Relaxed surfaces of VSi2 (Ccce)

Miller indices refer to the conventional cell with roughly a = 7.8 Å, b = 4.5 Å, c = 12.6 Å. A slab's termination, or an adsorbate's site, needn't be the most stable one. Unless it was free, the lattice is the bulk crystal's, which may come from another functional.

A (001) slab (12 Si and 6 V atoms), relaxed in r2SCAN with the first 6 atoms held:
18
Lattice="4.5322 0 0 2.2587 3.9293 0 0 0 25.0799" pbc="T T F"
V 0 0 11.489
Si 2.293 1.327 11.489
Si 4.498 2.603 11.489
Si 3.391 0.689 13.591
V 1.129 1.965 13.597
Si 3.4 3.24 13.591
Si 3.373 0.622 7.215
Si 3.418 3.307 7.215
V 1.129 1.965 7.347
V 2.266 0 9.401
Si 4.495 1.326 9.365
Si 2.296 2.603 9.365
V 2.266 0 15.675
Si 4.551 1.267 15.711
Si 2.24 2.663 15.711
V 3.395 1.965 17.693
Si 1.185 0.655 17.868
Si 5.606 3.274 17.868

A (001) slab (12 Si and 6 V atoms), relaxed in r2SCAN:
18
Lattice="4.5322 0 0 2.2587 3.9293 0 0 0 25.0884" pbc="T T F"
Si 4.556 1.267 7.228
Si 2.235 2.662 7.228
V 2.266 0 7.367
V 0 0 9.427
Si 2.295 1.332 9.376
Si 4.496 2.597 9.376
Si 3.38 0.687 11.494
V 1.129 1.965 11.496
Si 3.411 3.242 11.494
V 2.266 0 13.593
Si 4.548 1.277 13.594
Si 2.243 2.652 13.594
Si 1.101 0.632 15.713
V 3.395 1.965 15.661
Si 5.69 3.297 15.713
V 1.129 1.965 17.722
Si 3.372 0.698 17.86
Si 3.419 3.232 17.86
